Relaxed surfaces of Zr5Si4 (P41212)

Miller indices refer to the conventional cell with roughly a = 7.1 Å, c = 13.1 Å. A slab's termination, or an adsorbate's site, needn't be the most stable one. Unless it was free, the lattice is the bulk crystal's, which may come from another functional.

A (302) slab (80 Si and 100 Zr atoms), relaxed in r2SCAN:
180
Lattice="7.1405 0 0 0 41.7093 0 0 0 25.3382" pbc="T T F"
Zr 7.109 4.459 7.473
Si 0.247 1.677 7.613
Zr 1.06 7.646 7.612
Si 5.943 18.883 7.644
Si 2.27 22.358 7.737
Zr 6.146 28.649 7.717
Si 5.826 25.833 7.806
Zr 0.026 11.145 7.852
Zr 4.836 2.368 7.981
Zr 5.756 33.539 8.028
Si 1.724 32.478 8.127
Si 6.558 36.17 8.146
Zr 2.484 36.976 8.119
Zr 1.257 26.557 8.183
Si 4.836 30.968 8.195
Si 3.245 34.325 8.195
Zr 3.487 5.49 8.275
Si 1.16 13.558 8.317
Si 4.416 15.124 8.339
Zr 2.463 29.597 8.305
Si 4.982 37.948 8.277
Si 1.594 39.649 8.289
Zr 4.703 8.844 8.408
Si 2.028 3.146 8.498
Zr 3.556 12.134 8.473
Zr 6.897 16.487 8.523
Zr 3.706 17.702 8.546
Zr 6.305 41.001 8.52
Zr 2.442 0.426 8.611
Zr 1.077 20.057 8.58
Zr 4.591 21.066 8.641
Si 3.989 27.23 8.592
Zr 7.124 23.562 8.696
Zr 3.59 24.508 8.747
Si 2.09 9.801 8.85
Si 6.16 6.616 8.865
Si 5.686 4.3 9.732
Zr 0 31.267 9.693
Zr 1.04 34.658 9.706
Si 2.512 7.615 9.854
Zr 6.096 13.734 9.911
Si 0.401 28.526 9.93
Zr 0.003 38.153 9.871
Si 5.656 10.978 9.994
Si 4.565 0.493 10.199
Si 1.497 17.756 10.226
Zr 3.565 32.365 10.293
Zr 4.639 35.78 10.309
Zr 3.612 39.234 10.311
Zr 7.119 1.96 10.422
Zr 2.466 14.859 10.404
Si 6.741 21.418 10.413
Zr 4.848 29.254 10.396
Si 1.115 40.688 10.445
Si 4.942 16.18 10.483
Zr 5.865 18.784 10.467
Si 3.212 19.622 10.475
Si 1.505 24.917 10.471
Zr 1.04 5.381 10.572
Zr 1.23 11.797 10.584
Zr 2.347 22.245 10.552
Si 5.015 23.22 10.576
Zr 6.1 26.213 10.625
Zr 3.541 3.041 10.72
Zr 0.002 8.777 10.761
Si 2.136 36.855 10.934
Zr 4.607 6.49 11.029
Zr 2.579 27.331 10.975
Si 2.069 30.086 10.982
Si 6.122 33.531 10.963
Si 3.948 12.505 11.095
Zr 3.533 9.826 11.209
Si 5.714 31.297 12.03
Si 2.52 34.596 11.984
Zr 6.084 40.821 11.975
Zr 7.123 16.526 12.065
Zr 1.063 19.865 12.12
Si 5.671 38.042 12.088
Zr 0.027 23.41 12.227
Si 0.365 13.818 12.254
Zr 2.498 0.231 12.446
Si 1.468 3.17 12.413
Si 4.97 1.537 12.501
Zr 3.559 17.594 12.49
Zr 4.646 21.021 12.527
Zr 5.874 4.132 12.56
Si 6.768 6.743 12.641
Zr 3.592 24.469 12.611
Si 4.651 27.436 12.622
Zr 1.247 38.864 12.62
Si 3.198 4.931 12.697
Zr 4.818 14.52 12.718
Si 1.081 25.948 12.717
Zr 0.022 28.915 12.727
Zr 2.303 7.542 12.779
Si 1.4 10.138 12.837
Zr 1.076 32.363 12.811
Zr 7.13 35.789 12.848
Si 5.038 8.504 12.925
Zr 6.068 11.443 12.892
Zr 3.597 29.973 13.112
Si 3.935 39.565 13.084
Si 2.101 15.341 13.25
Zr 4.633 33.519 13.219
Si 2.144 22.087 13.309
Zr 3.553 36.858 13.273
Zr 2.514 12.563 13.363
Si 6.09 18.787 13.354
Zr 7.104 1.848 14.129
Si 0.378 40.879 14.243
Zr 1.037 5.185 14.309
Si 5.706 16.529 14.405
Si 2.552 19.853 14.375
Si 5.639 23.298 14.356
Zr 6.149 26.052 14.363
Zr 3.572 2.898 14.577
Zr 7.111 8.633 14.619
Zr 2.53 27.171 14.713
Zr 4.611 6.293 14.766
Si 1.444 30.164 14.763
Zr 5.917 31.139 14.786
Zr 4.8 41.587 14.754
Zr 3.548 9.714 14.916
Si 4.685 12.696 14.893
Zr 1.278 24.129 14.942
Si 5.075 28.467 14.867
Si 3.17 31.965 14.925
Si 6.782 33.762 14.864
Zr 2.295 34.6 14.871
Si 1.371 37.204 14.855
Zr 6.036 38.524 14.934
Zr 0.042 14.15 15.027
Zr 1.069 17.604 15.029
Zr 7.135 21.019 15.045
Si 0.995 11.181 15.139
Si 5.067 35.627 15.112
Si 2.086 0.696 15.345
Si 3.972 24.857 15.408
Zr 2.526 39.65 15.428
Si 6.082 4.059 15.485
Zr 3.573 15.231 15.468
Si 2.116 7.374 15.606
Zr 4.61 18.725 15.632
Zr 3.57 22.117 15.645
Si 5.66 1.873 16.488
Si 2.59 5.058 16.473
Zr 0.02 28.875 16.591
Zr 3.553 29.821 16.642
Zr 6.012 11.248 16.728
Si 0.419 26.154 16.746
Zr 1.021 32.317 16.697
Si 5.598 8.528 16.84
Zr 2.735 12.382 16.818
Zr 4.647 33.327 16.758
Zr 0.136 35.681 16.792
Zr 3.327 36.896 16.816
Zr 1.132 2.831 16.93
Zr 7.126 41.25 16.865
Si 5.164 13.735 17.049
Zr 6.034 23.787 17.033
Si 0.846 38.26 17
Si 4.731 39.825 17.021
Zr 7.057 6.185 17.063
Si 1.412 15.436 17.061
Si 6.815 19.059 17.143
Si 1.266 22.416 17.143
Zr 6.054 16.408 17.219
Si 2.987 17.213 17.192
Si 5.294 20.906 17.211
Zr 4.827 26.826 17.155
Zr 2.185 19.844 17.31
Zr 1.266 9.306 17.357
Zr 3.596 0.529 17.486
Si 2.256 27.551 17.532
Zr 2.576 24.735 17.621
Si 5.84 31.025 17.601
Zr 4.631 4.029 17.726
Si 3.817 9.997 17.725
Si 2.372 34.5 17.694
Zr 3.539 7.215 17.865

A (102) slab (48 Si and 60 Zr atoms), relaxed in r2SCAN:
108
Lattice="7.1405 0 0 0 19.3541 0 0 0 30.1954" pbc="T T F"
Zr 7.006 4.981 7.864
Si 5.803 7.351 7.968
Si 6.673 2.318 8.239
Si 4.489 11.974 8.335
Zr 3.586 5.795 8.411
Zr 2.333 2.976 8.623
Zr 1.255 7.8 8.634
Zr 0.982 0.292 9.051
Zr 6.07 9.924 9.064
Zr 6.868 13.118 9.17
Si 4.996 3.746 9.258
Si 3.972 8.255 9.36
Si 5.887 15.606 9.405
Zr 3.687 14.083 9.709
Si 6.265 18.025 9.703
Si 1.495 5.295 9.946
Zr 2.52 10.657 9.997
Zr 4.783 0.991 10.132
Zr 6.084 6.443 10.685
Si 4.941 11.839 10.681
Zr 0.01 3.198 10.807
Zr 1.042 16.197 10.818
Si 0.391 8.846 11.047
Si 2.488 18.582 11.029
Si 2.161 1.633 11.083
Si 1.5 13.369 11.217
Zr 4.583 16.99 11.406
Zr 2.56 7.272 11.471
Zr 3.586 3.988 11.621
Zr 4.827 9.285 11.821
Zr 5.875 14.146 11.872
Zr 7.136 11.361 12.159
Si 3.206 14.843 12.295
Zr 7.133 19.202 12.345
Si 1.065 5.252 12.396
Si 5.666 2.141 12.714
Si 2.1 9.766 12.651
Si 4.62 6.665 12.999
Zr 3.544 12.125 13.065
Si 6.735 16.468 13.101
Zr 3.553 0.584 13.191
Zr 1.258 2.622 13.537
Zr 2.307 17.147 13.542
Zr 0.007 7.922 13.74
Zr 6.105 4.629 13.881
Zr 1.048 14.314 13.863
Si 5.019 17.933 14.083
Si 5.71 10.314 14.243
Si 3.936 3.05 14.251
Si 6.09 12.772 14.366
Zr 3.568 8.704 14.57
Zr 2.501 5.449 14.742
Zr 4.623 15.104 14.746
Si 1.423 0.101 14.76
Si 4.993 6.564 15.435
Zr 1.053 10.915 15.45
Zr 6.071 1.216 15.453
Zr 7.139 17.316 15.625
Si 2.519 13.247 15.829
Si 0.366 3.615 15.944
Si 2.14 15.705 15.953
Si 1.449 8.087 16.113
Zr 2.535 2.036 16.314
Zr 4.618 11.705 16.332
Zr 3.578 18.097 16.455
Zr 4.828 4.043 16.658
Zr 5.877 8.872 16.653
Zr 7.123 6.082 17.004
Si 3.165 9.551 17.094
Zr 7.115 13.894 17.13
Si 1.05 0 17.196
Si 2.096 4.524 17.481
Si 5.671 16.253 17.544
Si 4.635 1.413 17.799
Zr 3.563 6.817 17.85
Si 6.776 11.176 17.9
Zr 3.566 14.658 18.037
Zr 2.305 11.873 18.324
Zr 1.257 16.734 18.374
Zr 0.016 2.677 18.575
Zr 6.13 18.748 18.725
Zr 1.012 9.029 18.789
Si 5.07 12.65 18.978
Si 5.731 5.032 19.113
Si 3.961 17.174 19.149
Si 6.058 7.437 19.167
Zr 3.58 3.467 19.388
Zr 4.613 9.822 19.377
Zr 2.514 0.222 19.51
Si 1.371 14.18 19.515
Zr 1.212 5.674 20.064
Si 5.065 1.371 20.25
Zr 6.09 15.362 20.198
Si 2.695 7.994 20.492
Zr 0.117 11.937 20.486
Si 2.317 10.413 20.79
Si 0.402 17.764 20.836
Si 1.426 2.919 20.937
Zr 3.298 12.901 21.025
Zr 4.552 6.373 21.144
Zr 2.499 16.096 21.131
Zr 5.904 3.69 21.573
Zr 4.825 18.219 21.561
Zr 0.016 0.87 21.784
Si 0.919 14.045 21.861
Si 3.103 4.347 21.957
Si 2.233 18.669 22.228
Zr 3.436 1.684 22.331

A (211) slab (64 Si and 80 Zr atoms), relaxed in r2SCAN with the first 56 atoms held:
144
Lattice="14.887 0 0 6.8498 14.4226 0 0 0 27.3509" pbc="T T F"
Zr 2.562 1.055 11.399
Zr 12.759 4.015 11.409
Si 14.707 1.532 11.619
Si 11.7 6.646 11.557
Si 16.921 13.712 11.64
Zr 7.034 7.796 11.695
Zr 11.824 12.807 11.739
Si 4.203 3.103 11.934
Si 6.106 10.399 11.886
Zr 9.388 5.1 12.018
Zr 7.486 0.077 12.209
Zr 12.437 9.483 12.402
Zr 18.548 11.655 12.375
Zr 14.285 6.735 12.525
Zr 16.136 3.989 12.637
Zr 10.045 1.778 12.712
Zr 18.863 8.62 12.669
Zr 6.7 13.245 12.7
Si 4.903 0.867 12.78
Si 9.989 7.95 12.812
Zr 4.322 5.539 12.953
Zr 9.06 10.552 13.006
Zr 6.647 2.883 13.264
Si 13.859 11.935 13.441
Si 18.632 14.127 13.401
Si 7.064 5.485 13.476
Si 16.868 6.823 13.495
Zr 15.808 9.453 13.647
Si 1.174 1.38 13.704
Zr 13.372 1.749 13.93
Zr 9.758 13.663 13.905
Si 11.337 3.657 14.048
Si 13.703 4.437 14.032
Si 11.493 11.524 14.103
Zr 11.726 6.3 14.245
Si 5.71 7.356 14.408
Zr 5.987 10.034 14.501
Zr 16.184 12.993 14.511
Si 8.275 1.203 14.659
Si 13.496 8.268 14.742
Si 18.132 10.511 14.721
Zr 3.609 2.352 14.797
Zr 8.399 7.363 14.841
Si 2.682 4.955 14.988
Si 7.627 12.082 15.036
Zr 12.813 14.079 15.12
Zr 10.911 9.056 15.311
Zr 9.012 4.039 15.504
Zr 15.124 6.212 15.477
Zr 10.86 1.291 15.627
Zr 19.561 12.968 15.739
Zr 15.438 3.176 15.771
Zr 18.162 7.801 15.802
Zr 13.47 10.757 15.814
Si 6.564 2.506 15.914
Si 8.327 9.846 15.882
Si 8.281 12.395 7.547
Zr 9.682 10.134 7.705
Zr 20.416 12.457 7.768
Si 18.269 14.405 7.909
Si 13.626 0.79 7.978
Si 11.68 8.393 7.979
Zr 11.784 2.676 8.052
Si 5.579 3.713 8.278
Zr 5.846 6.361 8.264
Si 15.094 12.119 8.423
Si 18.208 7.18 8.524
Zr 8.26 3.741 8.611
Zr 16.041 9.576 8.586
Si 13.399 4.651 8.725
Si 2.869 1.616 8.805
Si 7.437 8.491 8.844
Zr 10.467 13.302 8.887
Zr 10.878 5.611 8.989
Zr 15.157 2.65 9.18
Zr 12.881 10.53 9.186
Zr 17.688 12.17 9.336
Zr 9.124 0.475 9.422
Zr 7.435 14.062 9.531
Si 8.275 6.261 9.645
Zr 13.467 7.243 9.566
Zr 4.666 9.472 9.637
Si 13.408 13.433 9.563
Zr 3.277 4.387 9.667
Zr 7.756 10.933 9.866
Zr 5.585 1.595 9.993
Zr 10.001 8.305 10.15
Si 10.413 2.997 10.272
Si 15.205 5.11 10.285
Si 10.471 10.914 10.338
Si 20.277 12.252 10.37
Zr 12.381 0.468 10.602
Si 4.586 6.836 10.591
Zr 6.317 4.686 10.82
Zr 16.793 7.225 10.824
Si 8.066 2.54 10.979
Si 14.733 9.114 10.957
Si 17.116 9.919 10.975
Zr 15.127 11.773 11.146
Si 9.122 12.795 11.328
Zr 0.889 0.088 16.063
Zr 5.644 5.138 16.094
Zr 10.083 11.847 16.372
Si 15.196 8.752 16.453
Si 3.673 0.045 16.569
Si 13.413 1.342 16.576
Zr 12.422 4.075 16.63
Si 10.455 6.465 16.571
Si 19.503 10.392 16.822
Zr 6.32 8.206 16.979
Zr 16.814 10.741 17.028
Si 14.774 12.596 17.108
Si 8.091 6.047 17.243
Si 17.191 13.415 17.156
Zr 8.317 0.855 17.354
Zr 12.85 7.576 17.406
Si 2.328 1.898 17.529
Zr 2.531 4.574 17.65
Si 10.151 2.891 17.78
Zr 7.064 11.367 17.786
Si 11.682 10.11 17.924
Si 14.744 5.175 17.966
Zr 5.02 1.891 18.069
Zr 9.291 8.615 18.069
Si 4.189 6.685 18.21
Zr 12.31 12.959 18.337
Si 21.039 13.977 18.319
Zr 7.566 3.57 18.516
Zr 16.299 7.623 18.536
Zr 11.675 0.83 18.628
Zr 14.702 2.38 18.651
Si 5.012 4.492 18.817
Zr 14.323 10.241 18.755
Zr 9.041 13.879 18.816
Zr 10.108 5.278 18.939
Zr 18.945 12.172 18.909
Si 9.797 11.352 19.032
Zr 19.219 9.194 19.15
Si 12.123 3.516 19.298
Zr 6.766 6.506 19.451
Si 7.018 9.171 19.538
Zr 15.882 12.944 19.531
Si 6.866 0.486 19.554
Si 16.838 10.325 19.778

A (113) slab (64 Si and 80 Zr atoms), relaxed in r2SCAN with the first 62 atoms held:
144
Lattice="10.0981 0 0 5.0491 20.0018 0 0 0 29.0534" pbc="T T F"
Si 5.337 7.132 11.883
Si 11.351 7.219 11.99
Zr 3.27 9.188 11.974
Si 3.268 11.957 12.034
Zr 6.825 18.311 12.111
Si 8.317 4.663 12.188
Zr 8.319 7.432 12.247
Si 6.302 9.402 12.232
Si 10.386 9.488 12.339
Si 4.761 16.347 12.561
Si 3.272 3.842 12.714
Si 11.875 13.829 12.727
Si 8.846 16.44 12.662
Zr 11.877 16.663 12.911
Zr 5.775 4.787 13.022
Zr 10.837 4.767 12.98
Zr 1.77 1.482 13.066
Zr 5.049 1.787 13.424
Si 6.83 13.188 13.461
Zr 8.328 10.7 13.741
Zr 4.311 13.956 13.681
Zr 9.372 13.995 13.706
Zr 8.328 2.096 13.778
Zr 3.273 6.398 13.76
Zr 9.36 18.842 13.838
Zr 14.421 18.804 13.813
Zr 5.049 11.01 14.095
Si 11.879 19.61 14.059
Zr 5.775 8.009 14.497
Zr 10.837 8.029 14.539
Zr 11.868 11.314 14.453
Zr 6.828 16.135 14.608
Si 3.272 8.954 14.805
Si 6.826 18.97 14.793
Si 13.895 16.359 14.857
Si 9.81 16.452 14.959
Si 10.386 3.308 15.18
Si 6.302 3.395 15.287
Zr 8.319 5.365 15.272
Si 8.317 8.134 15.331
Zr 11.874 14.487 15.408
Si 3.268 0.839 15.486
Zr 3.27 3.608 15.545
Si 11.351 5.578 15.53
Si 5.337 5.665 15.636
Si 9.81 12.523 15.858
Si 8.321 0.019 16.011
Si 6.826 10.005 16.024
Si 3.797 12.616 15.96
Zr 6.828 12.84 16.208
Zr 5.788 0.944 16.278
Zr 0.726 0.964 16.32
Zr 11.868 17.66 16.363
Zr 5.049 17.965 16.722
Si 11.879 9.364 16.758
Zr 3.279 6.876 17.039
Zr 9.36 10.133 16.978
Zr 4.323 10.171 17.004
Zr 8.322 2.575 17.057
Zr 4.311 15.018 17.136
Zr 9.372 14.98 17.11
Zr 8.328 18.275 17.075
Zr 4.968 18.572 7.554
Zr 5.666 15.614 7.991
Zr 10.834 15.667 8.029
Si 13.332 16.605 8.196
Zr 11.871 18.883 8.339
Si 10.405 11.02 8.617
Si 6.203 11.113 8.636
Zr 6.878 2.08 8.789
Si 8.271 15.777 8.772
Zr 8.306 13.007 8.931
Si 11.295 13.178 8.861
Si 5.432 13.312 9.123
Si 4.763 0.392 9.237
Si 8.953 0.369 9.215
Si 3.237 8.407 9.156
Zr 3.271 11.175 9.193
Si 6.78 17.686 9.327
Si 8.247 7.503 9.352
Zr 5.773 8.638 9.63
Zr 10.808 8.607 9.684
Zr 1.736 0.42 9.756
Zr 6.746 5.307 10.053
Zr 10.009 5.566 10.071
Si 11.87 16.947 10.234
Zr 8.3 10.173 10.316
Zr 9.35 17.863 10.275
Zr 13.348 14.468 10.35
Zr 14.391 17.839 10.422
Zr 4.413 2.773 10.515
Zr 9.39 2.654 10.636
Si 1.812 3.477 10.595
Zr 3.24 5.997 10.608
Zr 10.085 14.832 10.787
Zr 10.817 11.821 11.217
Zr 6.79 15.117 11.18
Zr 5.777 11.815 11.272
Zr 11.892 19.974 11.306
Si 6.856 2.782 11.459
Si 3.817 0.245 11.559
Si 8.329 12.708 11.573
Si 9.805 0.264 11.676
Zr 10.115 7.193 17.385
Si 6.839 15.816 17.365
Zr 6.825 7.529 17.717
Zr 10.793 4.133 17.877
Zr 5.783 4.188 17.947
Zr 11.871 12.316 17.869
Si 8.32 5.199 18.072
Si 11.843 15.136 18.068
Si 8.909 12.552 18.178
Zr 3.272 1.589 18.275
Si 4.71 12.601 18.265
Si 3.241 4.371 18.435
Si 10.363 19.511 18.56
Zr 13.309 19.769 18.636
Zr 6.819 10.693 18.666
Si 6.306 19.55 18.697
Si 13.36 16.976 18.751
Si 6.247 1.709 18.93
Si 10.3 1.729 18.998
Si 4.752 8.69 19.121
Si 8.87 8.817 19.215
Si 1.821 6.219 19.268
Zr 6.832 13.812 19.488
Si 8.308 16.248 19.452
Zr 10.816 17.12 19.547
Zr 11.896 9.001 19.618
Zr 5.76 17.052 19.568
Zr 8.236 3.194 19.951
Si 6.913 5.73 20.066
Zr 10.162 14.154 20.091
Zr 13.449 14.315 20.085
Zr 4.313 6.273 20.2
Zr 8.367 18.858 20.231
Zr 9.477 6.393 20.277
Zr 4.339 11.13 20.474
Zr 9.342 11.204 20.469
Si 11.92 12.073 20.637
Zr 6.836 8.699 21.036
Si 6.831 11.604 21.298
Si 4.031 8.609 21.379
Si 9.646 8.739 21.466

A (112) slab (48 Si and 60 Zr atoms), relaxed in r2SCAN with the first 42 atoms held:
108
Lattice="10.0981 0 0 0 16.5108 0 0 0 28.1688" pbc="T T F"
Zr 5.775 6.025 11.686
Zr 1.77 12.707 11.785
Zr 3.273 7.751 12.087
Zr 1.776 16.006 12.087
Zr 1.77 2.796 12.389
Zr 0.738 9.505 12.525
Zr 5.775 9.477 12.488
Si 3.272 10.464 12.601
Zr 5.049 3.165 12.68
Si 9.81 14.172 12.92
Zr 8.328 3.54 12.964
Si 3.797 14.283 13.001
Zr 6.828 14.552 13.2
Si 8.317 9.765 13.28
Si 6.826 11.737 13.586
Zr 9.372 0.318 13.656
Zr 4.311 0.361 13.674
Si 6.83 1.158 13.736
Zr 8.319 7.04 13.775
Si 1.253 7.301 13.985
Si 0.288 5.007 14.096
Si 5.337 7.407 14.073
Si 6.302 5.113 14.184
Zr 3.27 5.374 14.394
Si 1.781 11.256 14.433
Zr 4.323 12.096 14.512
Zr 9.36 12.053 14.495
Si 1.777 0.677 14.583
Si 3.268 2.649 14.889
Zr 1.779 14.373 14.969
Zr 3.279 8.874 15.205
Si 8.846 14.642 15.168
Si 4.761 14.753 15.249
Zr 0 9.249 15.489
Si 8.321 1.95 15.567
Zr 5.788 2.909 15.644
Zr 0.726 2.937 15.681
Zr 6.819 9.619 15.78
Zr 8.322 4.663 16.082
Zr 6.825 12.918 16.082
Zr 6.819 16.218 16.384
Zr 0.726 6.389 16.482
Zr 10.023 15.385 7.56
Zr 8.37 10.747 8.257
Zr 6.929 15.821 8.311
Si 8.326 13.462 8.396
Zr 0.716 12.554 8.549
Zr 5.799 12.627 8.57
Si 4.651 0.863 8.919
Si 9.017 0.937 8.894
Zr 1.764 1.089 9.38
Zr 3.207 6.576 9.373
Si 3.261 12.853 9.366
Si 1.755 14.82 9.528
Zr 4.455 3.423 9.681
Si 1.878 4.085 9.741
Zr 9.383 3.487 9.751
Si 6.321 10.362 9.904
Si 5.284 8.157 10.037
Zr 3.225 10.17 9.981
Si 0.283 10.456 10.027
Si 1.2 8.223 10.066
Zr 4.308 15.175 10.425
Si 6.837 14.272 10.498
Zr 9.357 15.172 10.496
Si 6.891 3.768 10.64
Zr 8.333 8.466 10.706
Zr 6.863 0.99 10.943
Si 8.303 5.703 11.087
Si 3.844 1.243 11.193
Zr 8.351 11.924 11.218
Si 9.799 1.332 11.261
Zr 0.741 5.984 11.521
Zr 5.069 12.33 11.489
Si 3.279 4.994 11.611
Si 8.31 7.399 16.538
Zr 5.778 6.387 16.634
Zr 0.002 0.071 16.693
Si 4.754 11.069 16.893
Zr 3.277 0.52 17.04
Si 8.879 11.172 16.982
Si 3.246 6.683 17.081
Zr 1.797 11.495 17.188
Zr 3.283 3.95 17.468
Si 1.818 8.711 17.604
Zr 4.313 13.717 17.641
Si 1.787 14.617 17.655
Zr 9.357 13.74 17.781
Si 5.453 1.869 18.047
Si 6.249 4.154 18.108
Si 0.238 4.266 18.135
Zr 8.308 2.251 18.18
Si 1.214 2.073 18.263
Si 6.902 8.274 18.423
Zr 4.342 8.902 18.381
Zr 9.43 8.966 18.425
Si 6.798 14.085 18.69
Zr 8.237 5.837 18.8
Zr 6.806 11.298 18.791
Si 8.298 16.058 18.879
Si 3.957 11.457 19.307
Si 9.801 11.487 19.319
Si 3.262 15.375 19.571
Zr 0.762 16.325 19.57
Zr 5.702 16.366 19.62
Zr 1.803 13.109 19.902
Zr 1.843 10.038 20.032
Zr 4.98 13.561 20.607

A (210) slab (64 Si and 80 Zr atoms), relaxed in r2SCAN:
144
Lattice="13.0627 0 0 0 15.9665 0 0 0 30.0297" pbc="T T F"
Zr 7.261 0.636 7.941
Si 8.995 2.681 8.131
Zr 6.518 3.722 8.562
Si 4.26 5.126 8.941
Zr 9.807 0.012 9.192
Zr 8.01 13.398 9.152
Zr 11.414 2.609 9.304
Zr 9.35 5.311 9.418
Si 5.686 12.106 9.392
Si 0.762 1.434 9.519
Zr 4.874 14.645 9.55
Zr 1.785 3.976 9.706
Zr 10.307 10.666 9.656
Si 5.5 1.335 9.9
Zr 6.133 6.893 9.871
Si 8.854 8.255 9.875
Si 10.619 13.488 10.107
Si 0.774 6.543 10.19
Si 4.332 9.092 10.215
Si 12.079 4.937 10.382
Si 2.36 14.242 10.429
Si 7.347 15.619 10.456
Zr 8.084 2.229 10.712
Zr 11.397 7.557 10.809
Zr 7.019 10.205 10.829
Zr 12.505 15.482 10.998
Si 7.42 4.743 11.092
Zr 4.933 3.643 11.172
Zr 3.271 6.302 11.171
Zr 1.719 8.898 11.155
Si 12.351 10.013 11.262
Zr 3.722 11.733 11.303
Zr 2.785 0.975 11.363
Si 8.933 12.17 11.397
Si 10.567 1.413 11.501
Zr 6.506 13.333 11.806
Zr 13.034 2.647 11.908
Si 4.064 14.547 12.136
Si 2.444 3.826 12.269
Zr 8.199 7.058 12.28
Zr 9.321 14.967 12.324
Zr 10.239 4.301 12.44
Zr 9.812 9.659 12.397
Zr 11.488 12.281 12.404
Si 5.711 5.893 12.495
Si 1.027 11.131 12.568
Zr 4.899 8.425 12.737
Zr 6.068 0.467 12.819
Zr 0.429 5.732 12.935
Zr 1.615 13.728 12.948
Si 8.829 1.86 13.244
Si 5.578 10.98 13.214
Si 0.783 0.319 13.292
Si 4.211 2.456 13.434
Si 10.782 7.101 13.356
Si 2.299 7.728 13.511
Si 7.352 9.262 13.589
Si 12.085 14.533 13.696
Zr 6.97 3.808 13.921
Zr 8.136 11.826 13.949
Zr 12.636 9.076 14.034
Zr 11.382 1.122 14.08
Si 7.475 14.357 14.302
Si 12.239 3.663 14.37
Zr 3.704 5.278 14.368
Zr 4.916 13.251 14.362
Zr 1.652 2.533 14.524
Si 8.988 5.745 14.514
Zr 3.253 15.894 14.469
Zr 2.839 10.515 14.562
Si 10.622 11.025 14.695
Zr 6.543 6.961 14.952
Zr 0.012 12.199 15.078
Si 4.091 8.134 15.334
Zr 8.183 0.66 15.506
Zr 9.37 8.645 15.467
Si 2.456 13.415 15.515
Zr 9.784 3.266 15.561
Si 0.944 4.803 15.727
Zr 11.448 5.909 15.667
Zr 10.235 13.882 15.661
Si 5.708 15.497 15.66
Zr 4.851 2.071 15.95
Zr 6.105 10.084 15.996
Zr 1.604 7.334 16.081
Zr 0.439 15.351 16.109
Si 5.554 4.627 16.334
Si 0.82 9.898 16.441
Si 8.83 11.432 16.518
Si 10.742 0.737 16.596
Si 7.314 2.874 16.738
Si 4.251 12.059 16.674
Si 2.297 1.333 16.786
Si 12.109 8.179 16.815
Zr 8.146 5.432 17.082
Zr 6.96 13.428 17.095
Zr 12.6 2.726 17.211
Zr 11.43 10.735 17.293
Si 7.558 8.029 17.462
Si 12.242 13.267 17.535
Zr 4.957 6.879 17.626
Zr 3.28 9.501 17.633
Zr 3.708 14.859 17.59
Zr 2.789 4.193 17.706
Zr 1.668 12.102 17.75
Si 8.975 15.334 17.761
Si 10.595 4.613 17.893
Zr 6.502 0.546 18.122
Zr 13.037 5.827 18.223
Si 4.035 1.78 18.528
Si 2.402 6.99 18.633
Zr 9.316 2.218 18.667
Zr 10.253 7.427 18.727
Si 5.82 9.147 18.767
Zr 8.25 10.262 18.875
Zr 9.802 12.858 18.859
Si 0.888 14.417 18.937
Zr 11.464 15.517 18.858
Zr 5.973 3.678 19.032
Zr 0.488 8.954 19.2
Zr 4.866 11.603 19.22
Zr 1.552 0.964 19.318
Si 0.816 3.541 19.574
Si 8.891 4.918 19.601
Si 5.548 14.223 19.648
Si 10.864 10.068 19.815
Si 7.306 12.617 19.839
Si 4.087 5.672 19.923
Si 12.031 1.859 20.129
Si 2.323 10.904 20.155
Zr 12.665 12.267 20.159
Zr 8.317 15.184 20.324
Zr 3.776 8.494 20.373
Si 7.294 1.759 20.51
Zr 11.406 4.515 20.479
Si 12.217 7.054 20.638
Zr 2.818 13.849 20.612
Zr 4.882 0.584 20.725
Zr 3.276 3.181 20.838
Zr 1.479 5.762 20.878
Si 10.792 14.034 21.088
Zr 13.05 15.438 21.468
Si 2.464 0.512 21.899
Zr 0.729 2.557 22.089
